Relaxed point defects in Ir2SbAsS2 (R3)

Each is one defect in a periodic cell, named by the atoms that it adds and removes. Nearby atoms may have rearranged, and its site needn't be the most stable one. Unless it was free, the lattice is the bulk crystal's, which may come from another functional.

One S vacancy (As16Ir32S31Sb16, charge -3, atomic moments summing to 2.4 μB), loosely relaxed in r2SCAN+rVV10:
95
Lattice="-8.3826 -4.8397 6.8461 0 9.6794 6.8461 -8.3826 4.8397 -6.8461" pbc="T T T"
As -10.461 2.396 -2.137
As -5.218 4.264 -2.136
As -9.466 7.866 -2.133
S -7.194 1.699 -1.347
S -11.693 5.375 -1.343
S -6.256 7.438 -1.342
Sb -8.381 4.841 -1.134
Ir -6.261 3.504 -0.077
Ir -10.59 3.672 -0.073
Ir -8.286 7.339 -0.074
Ir -12.508 0.089 0.015
Ir -4.111 0.085 -0.004
Ir -14.634 3.51 -0.003
Ir -2.206 3.639 0.015
Ir -10.429 10.785 0.013
Ir -6.402 10.916 -0.002
S -12.556 2.429 0.573
S -4.205 2.42 0.571
S -8.377 9.66 0.569
Sb -6.289 -0.044 1.304
Sb -9.375 1.885 1.261
Sb -5.323 5.45 1.26
Sb -13.665 5.468 1.304
Sb -10.441 7.183 1.26
Sb -5.194 9.1 1.305
Sb -14.693 -0.038 1.385
Sb -0.996 1.814 1.385
Sb -9.458 12.748 1.381
S -11.498 -0.599 2.145
S -7.352 3.03 2.094
S -10.459 4.858 2.095
S -2.112 4.862 2.149
S -7.324 6.629 2.092
S -11.53 10.256 2.149
S -3.113 -0.601 2.175
S -15.726 2.996 2.176
S -6.307 12.125 2.174
As -12.548 2.435 2.966
As -4.214 2.433 2.964
As -8.377 9.647 2.964
Ir -8.379 4.838 3.391
Ir -8.341 -2.444 3.497
Ir -10.495 1.188 3.47
Ir -2.205 1.191 3.537
Ir -14.629 1.313 3.537
Ir -6.318 1.281 3.481
Ir -12.493 4.835 3.476
Ir -4.161 4.833 3.47
Ir -14.708 8.443 3.5
Ir -6.328 8.401 3.478
Ir -10.482 8.496 3.473
Ir -2.094 8.522 3.501
Ir -8.314 12.006 3.53
S -8.389 -0.012 3.906
S -12.575 7.273 3.907
S -4.174 7.257 3.906
As -10.489 -2.465 4.748
As -5.207 -0.579 4.735
As -9.454 3.057 4.717
As -14.658 4.807 4.73
As -6.299 4.809 4.717
As -9.388 6.659 4.72
As -5.275 10.295 4.731
As -0.995 6.673 4.753
As -13.661 10.318 4.753
S -7.199 -3.118 5.518
S -11.658 0.517 5.5
S -6.284 2.599 5.492
S -11.374 4.142 5.489
S -3.001 4.157 5.497
S -15.859 7.792 5.52
S -7.486 7.776 5.492
S -10.481 9.841 5.497
S -2.083 9.845 5.521
Sb -8.383 -0.01 6.351
Sb -12.576 7.264 6.351
Sb -4.181 7.259 6.351
Ir -12.565 2.422 6.699
Ir -4.198 2.423 6.697
Ir -8.382 9.668 6.694
Ir -8.297 2.512 6.834
Ir -10.438 5.926 6.836
Ir -6.408 6.078 6.838
S -8.379 4.837 7.425
Sb -10.471 2.361 8.154
Sb -5.182 4.273 8.155
Sb -9.49 7.892 8.152
S -7.301 1.816 8.992
S -11.538 5.412 8.994
S -6.305 7.291 8.995
As -8.379 4.839 9.829
Ir -8.382 0.002 10.26
Ir -12.572 7.257 10.256
Ir -4.194 7.256 10.259
Ir -8.382 4.838 13.57

One interstitial Ir atom (As16Ir33S32Sb16, charge +1), loosely relaxed in r2SCAN+rVV10:
97
Lattice="-8.3826 -4.8397 6.8461 0 9.6794 6.8461 -8.3826 4.8397 -6.8461" pbc="T T T"
Ir -8.313 2.413 -3.384
Ir -10.515 6.018 -3.375
Ir -6.313 6.069 -3.252
S -8.383 4.837 -2.943
As -10.474 2.424 -2.221
As -9.467 7.889 -2.12
As -5.213 4.199 -2.032
S -11.683 5.376 -1.396
S -7.239 1.713 -1.332
S -6.302 7.456 -1.287
Sb -8.378 4.841 -0.49
Ir -14.635 3.515 -0.088
Ir -10.604 3.681 -0.09
Ir -4.125 0.073 0.001
Ir -6.274 3.485 0.027
Ir -2.218 3.638 0.032
Ir -8.299 7.354 -0.013
Ir -10.445 10.758 -0.03
Ir -6.398 10.936 -0.009
S -12.582 2.467 0.17
S -4.201 2.399 0.6
S -8.377 9.683 0.558
Sb -14.705 -0.099 1.345
Sb -6.328 -0.03 1.276
Sb -9.517 1.823 1.319
Sb -0.959 1.842 1.308
Sb -13.674 5.444 1.281
Sb -5.319 5.459 1.319
Sb -10.491 7.178 1.258
Sb -5.199 9.119 1.32
Sb -9.479 12.716 1.279
Ir -12.435 0.966 1.86
S -3.099 -0.586 2.105
S -7.407 2.984 2.144
S -10.513 4.849 2.12
S -7.326 6.649 2.138
S -11.551 10.252 2.081
S -15.694 2.992 2.151
S -2.111 4.855 2.158
S -6.249 12.099 2.17
S -11.366 -0.818 2.549
As -8.377 9.684 2.93
As -4.206 2.415 2.964
Ir -8.401 4.839 3.399
Ir -10.479 8.524 3.418
Ir -8.332 -2.461 3.484
Ir -6.327 1.273 3.474
As -12.599 2.565 3.452
Ir -4.148 4.817 3.487
Ir -12.535 4.891 3.529
Ir -6.355 8.422 3.49
Ir -2.11 8.511 3.498
Ir -4.179 12.009 3.511
Ir -10.456 1.15 3.664
S -12.581 7.273 3.849
S -8.362 0.005 3.93
S -4.207 7.25 3.898
As -13.715 10.323 4.494
As -5.211 -0.57 4.658
As -14.697 4.838 4.748
As -6.311 4.798 4.716
As -9.407 6.675 4.714
As -1.004 6.662 4.724
As -10.458 -2.522 4.804
As -9.453 3.1 4.77
As -5.326 10.263 4.768
S -10.468 9.87 5.308
S -7.19 -3.125 5.464
S -6.299 2.588 5.488
S -3.008 4.134 5.484
S -15.862 7.781 5.469
S -7.522 7.791 5.493
S -2.077 9.806 5.536
S -11.687 0.485 5.609
S -11.376 4.187 5.566
Sb -4.205 7.247 6.335
Sb -12.561 7.308 6.319
Sb -8.393 -0.002 6.378
Ir -12.437 9.843 6.401
Ir -12.588 2.422 6.723
Ir -4.203 2.401 6.658
Ir -8.466 9.687 6.686
Ir -8.307 2.515 6.847
Ir -6.437 6.081 6.819
Ir -10.464 5.938 6.851
S -8.4 4.842 7.418
Sb -5.207 4.253 8.087
Sb -9.476 7.875 8.138
Sb -10.478 2.357 8.165
S -6.336 7.305 8.939
S -7.308 1.782 8.966
S -11.546 5.4 9.029
As -8.401 4.827 9.795
Ir -4.208 7.295 10.146
Ir -8.382 -0.006 10.251
Ir -6.357 3.582 10.261
Ir -8.355 4.824 13.531

One interstitial Ir atom (As16Ir33S32Sb16, charge +3), loosely relaxed in r2SCAN+rVV10:
97
Lattice="-8.3826 -4.8397 6.8461 0 9.6794 6.8461 -8.3826 4.8397 -6.8461" pbc="T T T"
Ir -8.321 2.424 -3.354
Ir -10.494 6.004 -3.355
Ir -6.311 6.103 -3.349
S -8.375 4.842 -2.933
As -10.463 2.391 -2.109
As -5.212 4.247 -2.124
As -9.468 7.895 -2.128
S -6.297 7.444 -1.35
S -7.19 1.729 -1.348
S -11.627 5.346 -1.34
Sb -8.369 4.859 -0.487
Ir -12.479 0.099 -0.002
Ir -4.086 0.087 -0.022
Ir -14.617 3.466 0.005
Ir -6.239 3.487 0.001
Ir -2.234 3.637 -0.001
Ir -10.581 3.676 0.021
Ir -8.297 7.393 -0.02
Ir -10.437 10.77 -0.026
Ir -6.421 10.934 -0.02
S -12.557 2.411 0.596
S -4.175 2.398 0.578
S -8.387 9.708 0.561
Sb -6.258 -0.163 1.24
Sb -14.669 -0.05 1.299
Sb -9.436 1.811 1.307
Sb -0.992 1.827 1.295
Sb -13.663 5.43 1.321
Sb -5.326 5.48 1.3
Sb -10.478 7.265 1.294
Sb -5.192 9.146 1.297
Sb -9.474 12.728 1.296
S -7.184 2.692 1.997
S -11.504 -0.615 2.136
S -3.097 -0.622 2.142
S -15.738 2.99 2.145
S -2.12 4.853 2.132
S -7.33 6.82 2.092
S -11.55 10.272 2.104
S -6.301 12.137 2.138
S -10.528 4.939 2.152
As -12.605 2.418 2.978
As -4.145 2.392 2.971
As -8.393 9.73 2.961
Ir -8.485 5.251 3.348
Ir -12.545 12.062 3.405
Ir -10.567 1.144 3.506
Ir -6.22 1.066 3.496
Ir -12.537 4.836 3.502
Ir -4.161 4.848 3.473
Ir -14.716 8.419 3.459
Ir -6.331 8.489 3.476
Ir -2.098 8.531 3.471
Ir -10.513 8.595 3.484
S -8.378 -0.097 3.895
S -12.586 7.28 3.889
S -4.185 7.299 3.878
Ir -7.479 3.136 4.228
As -6.314 5.162 4.624
As -10.493 -2.477 4.727
As -14.699 4.81 4.725
As -1.005 6.676 4.715
As -13.65 10.289 4.727
As -5.262 10.334 4.732
As -5.119 -0.716 4.77
As -9.729 2.977 4.831
As -9.453 6.854 4.774
S -7.188 -3.145 5.491
S -11.716 0.497 5.519
S -2.999 4.149 5.483
S -11.495 4.208 5.539
S -15.868 7.787 5.48
S -7.484 7.863 5.5
S -2.079 9.842 5.487
S -10.473 9.884 5.504
S -6.165 2.149 5.668
Sb -8.392 -0.084 6.343
Sb -12.592 7.281 6.336
Sb -4.167 7.269 6.326
Ir -12.608 2.433 6.7
Ir -4.191 2.415 6.666
Ir -8.394 9.681 6.697
Ir -8.268 2.462 6.806
Ir -10.447 5.945 6.82
Ir -6.41 6.117 6.821
S -8.381 4.841 7.409
Sb -10.495 2.36 8.145
Sb -5.199 4.28 8.117
Sb -9.48 7.887 8.156
S -7.321 1.797 8.973
S -11.531 5.436 8.975
S -6.287 7.232 9.007
As -8.378 4.821 9.802
Ir -8.397 0.001 10.233
Ir -12.574 7.268 10.242
Ir -8.335 7.21 10.333
Ir -8.378 4.829 13.526

One interstitial Ir atom (As16Ir33S32Sb16, charge -1), loosely relaxed in r2SCAN+rVV10:
97
Lattice="-8.3826 -4.8397 6.8461 0 9.6794 6.8461 -8.3826 4.8397 -6.8461" pbc="T T T"
Ir -8.326 2.404 -3.384
Ir -10.515 6.008 -3.371
Ir -6.297 6.086 -3.291
S -8.373 4.819 -2.962
As -10.484 2.382 -2.203
As -5.205 4.221 -2.059
As -9.472 7.878 -2.118
S -11.69 5.37 -1.394
S -7.236 1.724 -1.338
S -6.306 7.433 -1.299
Sb -8.381 4.83 -0.504
Ir -14.647 3.509 -0.073
Ir -10.603 3.676 -0.114
Ir -4.125 0.083 0
Ir -6.264 3.492 0.014
Ir -2.217 3.632 0.041
Ir -8.309 7.344 -0.01
Ir -10.454 10.766 -0.022
Ir -6.422 10.924 -0.01
S -12.612 2.427 0.104
S -4.199 2.404 0.6
S -8.398 9.675 0.57
Sb -14.589 -0.047 1.23
Sb -6.32 -0.022 1.285
Sb -9.566 1.791 1.322
Sb -0.957 1.83 1.315
Sb -13.667 5.426 1.285
Sb -5.319 5.456 1.319
Sb -10.494 7.176 1.287
Sb -5.213 9.124 1.317
Sb -9.47 12.727 1.282
Ir -12.095 1.083 1.805
S -3.101 -0.593 2.11
S -7.387 2.997 2.149
S -10.514 4.836 2.126
S -7.327 6.649 2.139
S -11.562 10.254 2.098
S -6.267 12.144 2.144
S -15.69 2.98 2.151
S -2.11 4.853 2.16
S -11.323 -0.822 2.513
As -4.198 2.415 2.968
As -8.392 9.679 2.951
As -12.596 2.539 3.429
Ir -8.394 4.848 3.411
Ir 0 4.821 3.41
Ir -8.343 -2.455 3.479
Ir -6.309 1.274 3.486
Ir -4.145 4.817 3.491
Ir -12.544 4.879 3.534
Ir -6.356 8.424 3.492
Ir -10.496 8.529 3.451
Ir -2.126 8.516 3.49
Ir -4.19 12.03 3.486
Ir -10.377 1.167 3.765
S -12.596 7.261 3.848
S -8.333 -0.007 3.941
S -4.21 7.253 3.9
As -13.769 10.311 4.483
As -5.216 -0.576 4.665
As -6.306 4.802 4.72
As -9.413 6.684 4.717
As -1.01 6.665 4.724
As -10.473 -2.509 4.792
As -9.436 3.114 4.792
As -14.698 4.822 4.753
As -5.326 10.283 4.761
S -10.484 9.854 5.415
S -7.231 -3.113 5.456
S -6.294 2.589 5.495
S -3.007 4.131 5.494
S -15.878 7.787 5.469
S -7.516 7.797 5.495
S -2.092 9.817 5.518
S -11.676 0.491 5.625
S -11.381 4.189 5.567
Sb -12.595 7.288 6.321
Sb -4.208 7.257 6.339
Sb -8.391 0 6.382
Ir -12.615 9.773 6.403
Ir -12.592 2.422 6.737
Ir -4.205 2.399 6.672
Ir -8.429 9.695 6.688
Ir -10.47 5.947 6.842
Ir -6.433 6.084 6.82
Ir -8.296 2.524 6.86
S -8.405 4.851 7.418
Sb -5.215 4.253 8.094
Sb -9.454 7.88 8.124
Sb -10.477 2.358 8.164
S -6.334 7.311 8.943
S -7.309 1.756 8.971
S -11.557 5.411 9.014
As -8.417 4.831 9.788
Ir -4.231 7.28 10.147
Ir -6.392 3.576 10.242
Ir -8.373 4.833 13.535

One interstitial Ir atom (As16Ir33S32Sb16, charge -3), loosely relaxed in r2SCAN+rVV10:
97
Lattice="-8.3826 -4.8397 6.8461 0 9.6794 6.8461 -8.3826 4.8397 -6.8461" pbc="T T T"
Ir -8.332 2.401 -3.382
Ir -10.52 6.008 -3.373
Ir -6.352 6.042 -3.345
S -8.402 4.813 -2.95
As -10.488 2.382 -2.195
As -5.205 4.227 -2.079
As -9.463 7.876 -2.123
S -11.688 5.372 -1.393
S -7.237 1.724 -1.342
S -6.324 7.393 -1.303
Sb -8.386 4.827 -0.496
Ir -14.644 3.513 -0.072
Ir -10.609 3.679 -0.11
Ir -4.132 0.078 -0.007
Ir -6.261 3.491 0.002
Ir -2.218 3.623 0.036
Ir -8.324 7.348 -0.009
Ir -10.45 10.763 -0.028
Ir -6.422 10.922 -0.025
S -12.608 2.438 0.162
S -4.201 2.401 0.589
S -8.395 9.675 0.563
Sb -14.586 -0.048 1.227
Sb -6.323 -0.021 1.285
Sb -9.605 1.774 1.326
Sb -0.952 1.831 1.313
Sb -13.667 5.427 1.288
Sb -5.311 5.451 1.306
Sb -10.499 7.162 1.295
Sb -5.22 9.112 1.299
Sb -9.468 12.724 1.28
Ir -12.174 1.125 1.905
S -3.099 -0.592 2.105
S -15.682 2.973 2.144
S -7.396 2.991 2.138
S -10.526 4.812 2.134
S -2.117 4.855 2.146
S -7.326 6.655 2.122
S -11.561 10.256 2.095
S -6.262 12.141 2.139
S -11.327 -0.783 2.539
As -8.392 9.678 2.947
As -4.198 2.417 2.958
Ir -8.39 4.847 3.402
Ir -8.33 -2.451 3.478
Ir -6.296 1.267 3.486
Ir -4.15 4.818 3.484
Ir -12.548 4.918 3.505
Ir -6.355 8.424 3.484
Ir -10.5 8.533 3.453
Ir -2.123 8.518 3.482
Ir -4.179 12.027 3.489
As -12.622 2.538 3.645
Ir -10.28 1.102 3.732
S -12.59 7.296 3.858
S -4.208 7.253 3.891
S -8.281 -0.03 3.97
As -13.75 10.317 4.507
As -5.205 -0.581 4.671
As -14.69 4.813 4.735
As -6.309 4.803 4.708
As -9.422 6.675 4.71
As -1.008 6.662 4.714
As -5.324 10.282 4.749
As -10.466 -2.497 4.782
As -9.443 3.091 4.763
S -10.484 9.854 5.424
S -7.224 -3.114 5.459
S -6.296 2.587 5.492
S -3.007 4.13 5.485
S -15.873 7.785 5.464
S -7.515 7.798 5.489
S -2.093 9.819 5.509
S -11.642 0.496 5.61
S -11.404 4.23 5.56
Sb -12.59 7.303 6.33
Sb -4.204 7.254 6.331
Sb -8.388 -0.003 6.398
Ir -12.606 9.795 6.44
Ir -12.594 2.412 6.746
Ir -4.208 2.4 6.672
Ir -8.43 9.699 6.688
Ir -8.3 2.527 6.848
Ir -10.454 5.955 6.841
Ir -6.429 6.084 6.812
S -8.401 4.853 7.405
Sb -10.482 2.375 8.145
Sb -5.215 4.254 8.092
Sb -9.47 7.894 8.133
S -6.33 7.307 8.939
S -7.308 1.767 8.968
S -11.553 5.411 8.997
As -8.415 4.837 9.782
Ir -4.222 7.279 10.148
Ir -8.383 -0.017 10.246
Ir -6.384 3.592 10.246
Ir -8.372 4.825 13.531

One interstitial Ir atom (As16Ir33S32Sb16, charge +2, atomic moments summing to 0.8 μB), loosely relaxed in r2SCAN+rVV10:
97
Lattice="-8.3826 -4.8397 6.8461 0 9.6794 6.8461 -8.3826 4.8397 -6.8461" pbc="T T T"
Ir -8.312 2.409 -3.386
Ir -10.511 6.012 -3.371
Ir -6.279 6.065 -3.286
S -8.367 4.837 -2.952
As -10.471 2.421 -2.212
As -9.467 7.889 -2.126
As -5.206 4.194 -2.036
S -11.683 5.376 -1.389
S -7.233 1.711 -1.337
S -6.301 7.447 -1.298
Sb -8.383 4.84 -0.499
Ir -14.645 3.523 -0.086
Ir -10.615 3.667 -0.076
Ir -4.121 0.073 0
Ir -6.276 3.487 0.024
Ir -2.224 3.639 0.032
Ir -8.299 7.35 -0.02
Ir -10.446 10.755 -0.032
Ir -6.406 10.925 -0.008
S -12.611 2.466 0.166
S -4.203 2.398 0.601
S -8.382 9.677 0.558
Sb -14.702 -0.121 1.313
Sb -6.322 -0.029 1.276
Sb -9.458 1.84 1.32
Sb -0.966 1.843 1.31
Sb -13.678 5.451 1.285
Sb -5.318 5.458 1.322
Sb -10.486 7.182 1.261
Sb -5.2 9.113 1.32
Sb -9.484 12.712 1.278
Ir -12.435 0.994 1.862
S -3.101 -0.59 2.11
S -15.692 2.993 2.138
S -7.39 2.997 2.146
S -10.513 4.854 2.125
S -7.326 6.649 2.136
S -11.55 10.259 2.085
S -2.114 4.857 2.158
S -6.257 12.091 2.17
S -11.37 -0.826 2.537
As -8.377 9.678 2.932
As -4.2 2.416 2.967
Ir -8.398 4.84 3.399
Ir -10.485 8.526 3.421
Ir -8.338 -2.45 3.487
Ir -6.326 1.28 3.472
As -12.582 2.583 3.467
Ir -4.146 4.817 3.491
Ir -12.54 4.899 3.533
Ir -6.353 8.419 3.491
Ir -2.112 8.512 3.5
Ir -4.184 12.008 3.505
Ir -10.467 1.147 3.647
S -8.368 0.012 3.932
S -4.205 7.249 3.898
S -12.576 7.276 3.855
As -13.733 10.352 4.496
As -5.214 -0.556 4.662
As -14.706 4.833 4.744
As -6.308 4.8 4.719
As -9.404 6.676 4.712
As -1.008 6.659 4.721
As -10.463 -2.523 4.806
As -9.45 3.101 4.769
As -5.323 10.258 4.768
S -10.474 9.863 5.316
S -7.208 -3.115 5.466
S -6.294 2.591 5.49
S -3.008 4.131 5.486
S -15.869 7.776 5.472
S -7.52 7.79 5.492
S -2.08 9.806 5.534
S -11.686 0.485 5.61
S -11.372 4.183 5.568
Sb -4.205 7.246 6.335
Sb -12.566 7.265 6.318
Sb -8.403 0.005 6.382
Ir -12.458 9.806 6.403
Ir -12.588 2.418 6.718
Ir -4.201 2.402 6.667
Ir -8.458 9.69 6.684
Ir -8.305 2.518 6.848
Ir -6.437 6.083 6.822
Ir -10.455 5.932 6.852
S -8.394 4.842 7.422
Sb -5.204 4.259 8.095
Sb -9.465 7.87 8.126
Sb -10.478 2.357 8.165
S -6.336 7.308 8.941
S -7.307 1.798 8.968
S -11.546 5.397 9.026
As -8.403 4.83 9.8
Ir -8.384 -0.006 10.244
Ir -4.206 7.301 10.165
Ir -6.351 3.586 10.28
Ir -8.365 4.826 13.528

One interstitial Ir atom (As16Ir33S32Sb16, charge +4, atomic moments summing to 0.8 μB), loosely relaxed in r2SCAN+rVV10:
97
Lattice="-8.3826 -4.8397 6.8461 0 9.6794 6.8461 -8.3826 4.8397 -6.8461" pbc="T T T"
Ir -8.321 2.423 -3.355
Ir -10.498 6.001 -3.354
Ir -6.313 6.099 -3.355
S -8.378 4.839 -2.94
As -10.468 2.391 -2.117
As -5.223 4.238 -2.13
As -9.467 7.896 -2.139
S -6.292 7.443 -1.36
S -7.194 1.728 -1.347
S -11.637 5.344 -1.346
Sb -8.372 4.856 -0.498
Ir -12.474 0.097 -0.004
Ir -4.092 0.088 -0.011
Ir -14.613 3.468 0.003
Ir -6.243 3.483 0.002
Ir -2.238 3.633 0.003
Ir -10.585 3.673 0.015
Ir -8.292 7.391 -0.033
Ir -10.436 10.766 -0.018
Ir -6.414 10.93 -0.021
S -12.56 2.408 0.59
S -4.178 2.396 0.583
S -8.381 9.708 0.556
Sb -6.261 -0.154 1.257
Sb -14.668 -0.056 1.294
Sb -9.45 1.806 1.303
Sb -0.99 1.824 1.298
Sb -13.665 5.435 1.317
Sb -5.302 5.471 1.287
Sb -10.476 7.264 1.28
Sb -5.176 9.146 1.291
Sb -9.471 12.727 1.295
S -7.199 2.7 1.99
S -11.513 -0.628 2.131
S -3.096 -0.62 2.142
S -15.734 2.988 2.143
S -2.119 4.847 2.138
S -10.539 4.916 2.138
S -7.282 6.845 2.062
S -11.546 10.268 2.113
S -6.299 12.132 2.136
As -12.607 2.409 2.973
As -4.15 2.396 2.976
As -8.383 9.73 2.957
Ir -8.484 5.335 3.291
Ir -12.55 12.066 3.398
Ir -8.33 -2.47 3.494
Ir -10.577 1.114 3.501
Ir -6.25 1.108 3.51
Ir -12.525 4.831 3.498
Ir -4.163 4.847 3.473
Ir -14.714 8.426 3.462
Ir -6.317 8.486 3.477
Ir -2.099 8.531 3.484
Ir -10.502 8.586 3.477
S -8.39 -0.098 3.901
S -12.581 7.276 3.886
S -4.177 7.3 3.887
Ir -7.548 3.206 4.197
As -6.31 5.201 4.624
As -10.492 -2.482 4.73
As -14.692 4.809 4.72
As -0.999 6.673 4.722
As -13.646 10.292 4.728
As -5.26 10.336 4.739
As -5.13 -0.705 4.762
As -9.442 6.871 4.807
As -9.753 2.851 4.914
S -7.185 -3.146 5.495
S -11.726 0.474 5.517
S -11.465 4.204 5.526
S -2.996 4.15 5.488
S -15.862 7.786 5.482
S -7.472 7.878 5.51
S -2.083 9.84 5.496
S -10.471 9.882 5.499
S -6.194 2.19 5.65
Sb -12.586 7.276 6.334
Sb -4.163 7.271 6.336
Sb -8.391 -0.097 6.351
Ir -12.595 2.428 6.689
Ir -4.202 2.422 6.651
Ir -8.394 9.682 6.702
Ir -8.27 2.455 6.818
Ir -10.436 5.934 6.824
Ir -6.413 6.127 6.826
S -8.379 4.835 7.424
Sb -5.2 4.283 8.118
Sb -10.498 2.354 8.166
Sb -9.478 7.884 8.163
S -7.315 1.799 8.983
S -11.524 5.435 8.981
S -6.289 7.236 9.013
As -8.379 4.821 9.815
Ir -8.394 0.002 10.231
Ir -12.576 7.263 10.244
Ir -8.378 4.828 13.523

One interstitial Ir atom (As16Ir33S32Sb16, charge -2, atomic moments summing to 0.8 μB), loosely relaxed in r2SCAN+rVV10:
97
Lattice="-8.3826 -4.8397 6.8461 0 9.6794 6.8461 -8.3826 4.8397 -6.8461" pbc="T T T"
Ir -8.329 2.403 -3.38
Ir -10.519 6.01 -3.372
Ir -6.328 6.063 -3.32
S -8.393 4.815 -2.957
As -10.486 2.381 -2.197
As -5.204 4.224 -2.07
As -9.47 7.878 -2.119
S -11.689 5.37 -1.394
S -7.237 1.724 -1.338
S -6.317 7.417 -1.305
Sb -8.385 4.827 -0.502
Ir -14.645 3.512 -0.071
Ir -10.608 3.677 -0.11
Ir -4.129 0.08 -0.003
Ir -6.263 3.494 0.007
Ir -2.219 3.63 0.04
Ir -8.315 7.345 -0.011
Ir -10.451 10.763 -0.024
Ir -6.424 10.923 -0.016
S -12.61 2.433 0.137
S -4.201 2.403 0.592
S -8.396 9.673 0.568
Sb -14.588 -0.048 1.23
Sb -6.324 -0.022 1.284
Sb -9.591 1.779 1.323
Sb -0.956 1.832 1.314
Sb -13.668 5.427 1.288
Sb -5.314 5.456 1.31
Sb -10.496 7.169 1.288
Sb -5.214 9.118 1.306
Sb -9.47 12.724 1.283
Ir -12.142 1.107 1.861
S -3.1 -0.592 2.109
S -15.686 2.976 2.147
S -7.392 2.993 2.142
S -10.52 4.825 2.129
S -7.326 6.652 2.131
S -11.562 10.254 2.098
S -6.265 12.143 2.143
S -2.113 4.856 2.153
S -11.323 -0.799 2.531
As -8.392 9.68 2.95
As -4.198 2.419 2.962
Ir -8.393 4.847 3.404
Ir -10.495 8.529 3.45
Ir -8.334 -2.452 3.479
Ir -6.299 1.271 3.485
Ir -4.147 4.82 3.487
Ir -12.545 4.903 3.518
Ir -6.354 8.426 3.486
Ir -2.122 8.515 3.484
Ir -4.182 12.027 3.487
As -12.61 2.54 3.55
Ir -10.315 1.128 3.748
S -12.592 7.285 3.853
S -4.209 7.255 3.894
S -8.299 -0.021 3.958
As -13.759 10.314 4.497
As -5.211 -0.579 4.668
As -14.694 4.819 4.744
As -6.309 4.801 4.712
As -9.416 6.679 4.714
As -1.009 6.662 4.72
As -10.468 -2.503 4.788
As -9.438 3.102 4.776
As -5.325 10.284 4.755
S -10.488 9.853 5.419
S -7.226 -3.113 5.458
S -6.295 2.588 5.493
S -3.009 4.131 5.489
S -15.876 7.786 5.467
S -7.515 7.796 5.491
S -2.093 9.817 5.512
S -11.658 0.493 5.613
S -11.391 4.208 5.562
Sb -12.593 7.296 6.325
Sb -4.205 7.254 6.334
Sb -8.389 -0.003 6.39
Ir -12.612 9.784 6.425
Ir -12.594 2.419 6.735
Ir -4.207 2.398 6.67
Ir -8.432 9.695 6.685
Ir -10.462 5.95 6.842
Ir -6.431 6.083 6.815
Ir -8.298 2.524 6.853
S -8.402 4.85 7.412
Sb -10.481 2.366 8.15
Sb -5.215 4.252 8.094
Sb -9.464 7.887 8.131
S -6.331 7.308 8.941
S -7.309 1.761 8.971
S -11.554 5.409 9.006
As -8.415 4.836 9.785
Ir -4.226 7.279 10.148
Ir -6.388 3.584 10.244
Ir -8.384 -0.019 10.252
Ir -8.373 4.829 13.534

One interstitial Sb atom (As16Ir32S32Sb17, charge +1), loosely relaxed in r2SCAN+rVV10:
97
Lattice="-8.3826 -4.8397 6.8461 0 9.6794 6.8461 -8.3826 4.8397 -6.8461" pbc="T T T"
Ir -8.38 2.4 -3.393
Ir -10.537 5.962 -3.407
Ir -6.316 6.09 -3.367
S -8.4 4.821 -2.973
As -10.516 2.373 -2.157
As -9.481 7.851 -2.153
As -5.241 4.236 -2.129
S -7.27 1.718 -1.379
S -11.69 5.341 -1.391
S -6.298 7.412 -1.365
Sb -8.413 4.82 -0.534
Ir -12.489 0.073 -0.052
Ir -4.282 0.07 0.005
Ir -14.618 3.488 -0.04
Ir -6.292 3.478 -0.043
Ir -10.629 3.64 -0.043
Ir -2.237 3.638 -0.02
Ir -8.313 7.327 -0.043
Ir -10.442 10.711 -0.015
Ir -6.425 10.898 -0.045
S -12.583 2.4 0.55
S -4.236 2.374 0.53
S -8.401 9.654 0.527
Sb -9.478 12.714 1.248
Sb -14.62 -0.082 1.325
Sb -6.411 -0.075 1.309
Sb -9.422 1.83 1.268
Sb -1.001 1.81 1.265
Sb -13.682 5.447 1.272
Sb -5.325 5.418 1.27
Sb -10.491 7.183 1.26
Sb -5.24 9.09 1.274
S -11.524 -0.619 2.096
S -3.142 -0.638 2.107
S -15.741 2.977 2.113
S -7.384 2.965 2.111
S -10.516 4.845 2.106
S -2.13 4.809 2.118
S -7.34 6.632 2.109
S -11.559 10.224 2.106
S -6.341 12.092 2.118
As -4.231 2.318 2.919
As -12.597 2.403 2.945
As -8.462 9.688 2.92
Ir -8.301 -2.398 3.391
Ir -4.152 4.688 3.425
Ir -8.414 4.808 3.366
Ir -14.697 8.404 3.433
Ir -10.541 8.508 3.441
Ir -6.428 8.46 3.442
Ir -4.248 12.083 3.373
Ir -10.551 1.151 3.46
Ir -6.347 1.217 3.479
Ir -12.541 4.799 3.459
Sb -4.253 7.184 3.843
S -8.413 -0.002 3.881
S -12.598 7.225 3.866
As -10.556 -2.219 4.62
As -5.203 -0.613 4.692
As -9.496 3.023 4.69
As -6.321 4.728 4.676
As -14.688 4.775 4.697
As -0.983 6.616 4.699
As -9.426 6.651 4.678
As -13.625 10.285 4.676
As -5.382 10.31 4.701
S -3.014 4.09 5.448
S -10.502 9.836 5.441
S -7.08 -3.092 5.462
S -11.71 0.517 5.483
S -6.3 2.541 5.471
S -11.417 4.112 5.467
S -15.831 7.764 5.464
S -7.54 7.759 5.452
S -2.58 8.973 5.698
Sb -8.385 -0.04 6.325
Sb -12.596 7.241 6.306
Sb -4.302 7.122 6.506
Ir -12.608 2.397 6.681
Ir -4.201 2.382 6.653
Ir -8.452 9.656 6.651
Ir -8.32 2.47 6.789
Ir -10.478 5.893 6.787
Ir -6.508 5.992 6.797
S -8.434 4.783 7.276
Sb -10.49 2.32 8.097
Sb -5.203 4.222 8.09
Sb -9.526 7.865 8.081
S -7.316 1.779 8.947
S -11.57 5.412 8.935
S -6.326 7.254 8.943
As -8.266 4.841 9.59
Ir -8.39 -0.035 10.217
Ir -4.196 7.238 10.201
Ir -10.42 3.733 10.267
S -9.643 5.419 11.732
Ir -8.252 4.847 13.521
